Relaxed structures: Fm-3m Pd(111) on P63/mmc Ti(10-10)

10 cells of Pd(111) on 5 of Ti(10-10), with [21-3] along [2-423]; the film is strained by +3.3% and +0.0% in the plane and −1.4% along its normal. The learned potential PET-MAD placed the film on the substrate, for up to three pairs of terminations. DFT then relaxed up to 6 Å on each side of the interface, with the rest of the substrate held and the rest of the film rigid, and the same atoms of each slab alone.

The interface (Pd60Ti50), relaxed in r2SCAN+rVV10:
110
Lattice="-5.86 4.6375 0 -2.93 -9.275 0 0 0 38.4" pbc="T T F"
Ti -5.872 -5.793 7.378
Ti -2.942 -5.793 7.378
Ti -5.872 -1.156 7.378
Ti -2.942 -1.156 7.378
Ti -5.872 3.482 7.378
Ti -7.335 -3.477 8.179
Ti -4.405 -3.477 8.179
Ti -1.475 -3.477 8.179
Ti -4.405 1.16 8.179
Ti -1.475 1.16 8.179
Ti -4.401 -5.793 9.766
Ti -7.331 -1.156 9.766
Ti -4.401 -1.156 9.766
Ti -1.471 -1.156 9.766
Ti -4.401 3.482 9.766
Ti -2.934 -8.111 10.583
Ti -5.864 -3.474 10.583
Ti -2.934 -3.474 10.583
Ti -5.864 1.164 10.583
Ti -2.934 1.164 10.583
Ti -5.86 -5.797 12.272
Ti -2.93 -5.797 12.272
Ti -5.86 -1.159 12.272
Ti -2.93 -1.159 12.272
Ti -5.86 3.478 12.272
Ti -7.325 -3.478 13.118
Ti -4.395 -3.478 13.118
Ti -1.465 -3.478 13.118
Ti -4.395 1.159 13.118
Ti -1.465 1.159 13.118
Ti -7.32 -5.797 14.804
Ti -4.385 -5.797 14.825
Ti -7.315 -1.154 14.832
Ti -4.386 -1.167 14.838
Ti -1.462 -1.162 14.831
Ti -2.923 -8.114 15.607
Ti -5.858 -3.475 15.61
Ti -2.921 -3.478 15.637
Ti -5.847 1.155 15.629
Ti -2.931 1.154 15.62
Ti -5.859 -5.804 17.255
Ti -2.914 -5.797 17.323
Ti -5.848 -1.16 17.328
Ti -2.921 -1.16 17.348
Ti -5.835 3.478 17.268
Ti -4.378 -8.111 18.034
Ti -7.307 -3.505 18.032
Ti -4.399 -3.491 18.037
Ti -1.456 -3.465 18.07
Ti -4.375 1.178 18.089
Pd -7.287 -5.806 19.544
Pd -4.462 -5.772 19.473
Pd -1.328 -1.188 19.503
Pd -7.302 -1.062 19.533
Pd -4.43 -1.211 19.563
Pd -2.896 -7.898 20.027
Pd -5.902 -3.457 20.064
Pd -2.956 -3.436 20.069
Pd -2.86 0.914 20.056
Pd -5.81 1.16 20.09
Pd -2.409 -1.147 22.047
Pd -3.796 -5.719 22.082
Pd -7.08 -2.063 22.142
Pd -6.511 -4.83 22.197
Pd -4.954 -0.208 22.188
Pd -5.617 2.673 22.197
Pd -1.691 -3.969 22.294
Pd -4.435 -2.934 22.272
Pd -3.356 -8.585 22.394
Pd -2.975 1.828 22.378
Pd -2.215 -5.471 24.431
Pd -4.838 -4.529 24.414
Pd -7.472 -3.579 24.446
Pd -2.784 -2.675 24.426
Pd -5.447 -1.722 24.442
Pd -3.352 0.094 24.418
Pd -5.973 1.037 24.447
Pd -4.258 -7.263 24.483
Pd -0.777 -0.859 24.47
Pd -4.006 2.948 24.486
Pd -2.63 -7.016 26.646
Pd -5.267 -6.088 26.646
Pd -7.904 -5.161 26.646
Pd -3.216 -4.233 26.646
Pd -5.853 -3.306 26.646
Pd -1.165 -2.378 26.646
Pd -3.802 -1.451 26.646
Pd -6.439 -0.523 26.646
Pd -1.751 0.404 26.646
Pd -4.388 1.332 26.646
Pd -3.087 -8.566 28.829
Pd -3.673 -5.784 28.829
Pd -6.31 -4.856 28.829
Pd -1.622 -3.929 28.829
Pd -4.259 -3.001 28.829
Pd -6.896 -2.074 28.829
Pd -2.208 -1.146 28.829
Pd -4.845 -0.219 28.829
Pd -2.794 1.636 28.829
Pd -5.431 2.564 28.829
Pd -4.131 -7.335 31.044
Pd -2.08 -5.479 31.044
Pd -4.717 -4.552 31.044
Pd -7.354 -3.625 31.044
Pd -2.666 -2.697 31.044
Pd -5.303 -1.77 31.044
Pd -0.615 -0.842 31.044
Pd -3.252 0.085 31.044
Pd -5.889 1.013 31.044
Pd -3.838 2.868 31.044

The strained slab of Fm-3m Pd(111) alone (Pd60), relaxed in r2SCAN+rVV10:
60
Lattice="-5.86 4.6375 0 -2.93 -9.275 0 0 0 24" pbc="T T F"
Pd -2.781 -6.968 6.506
Pd -5.418 -6.035 6.504
Pd -8.056 -5.111 6.505
Pd -3.363 -4.187 6.503
Pd -6.004 -3.26 6.504
Pd -1.316 -2.331 6.504
Pd -3.954 -1.404 6.504
Pd -6.587 -0.478 6.504
Pd -1.904 0.453 6.506
Pd -4.538 1.38 6.504
Pd -3.224 -8.523 8.723
Pd -3.808 -5.741 8.723
Pd -6.446 -4.812 8.724
Pd -1.756 -3.886 8.722
Pd -4.394 -2.959 8.72
Pd -7.031 -2.03 8.721
Pd -2.343 -1.104 8.722
Pd -4.979 -0.175 8.722
Pd -2.929 1.681 8.721
Pd -5.566 2.608 8.722
Pd -4.249 -7.296 10.91
Pd -2.197 -5.44 10.909
Pd -4.835 -4.513 10.909
Pd -7.473 -3.584 10.91
Pd -2.785 -2.66 10.907
Pd -5.421 -1.731 10.909
Pd -0.733 -0.804 10.91
Pd -3.369 0.124 10.909
Pd -6.006 1.052 10.909
Pd -3.954 2.907 10.909
Pd -2.643 -6.995 13.099
Pd -5.28 -6.068 13.099
Pd -7.917 -5.14 13.099
Pd -3.229 -4.213 13.099
Pd -5.866 -3.285 13.099
Pd -1.178 -2.357 13.099
Pd -3.815 -1.43 13.099
Pd -6.452 -0.503 13.099
Pd -1.764 0.425 13.099
Pd -4.401 1.352 13.099
Pd -3.1 -8.545 15.281
Pd -3.686 -5.763 15.281
Pd -6.323 -4.835 15.281
Pd -1.635 -3.908 15.281
Pd -4.272 -2.98 15.281
Pd -6.909 -2.053 15.281
Pd -2.221 -1.125 15.281
Pd -4.858 -0.198 15.281
Pd -2.807 1.657 15.281
Pd -5.444 2.585 15.281
Pd -4.144 -7.314 17.497
Pd -2.093 -5.459 17.497
Pd -4.73 -4.531 17.497
Pd -7.367 -3.604 17.497
Pd -2.679 -2.676 17.497
Pd -5.316 -1.749 17.497
Pd -0.628 -0.821 17.497
Pd -3.265 0.106 17.497
Pd -5.902 1.034 17.497
Pd -3.851 2.889 17.497
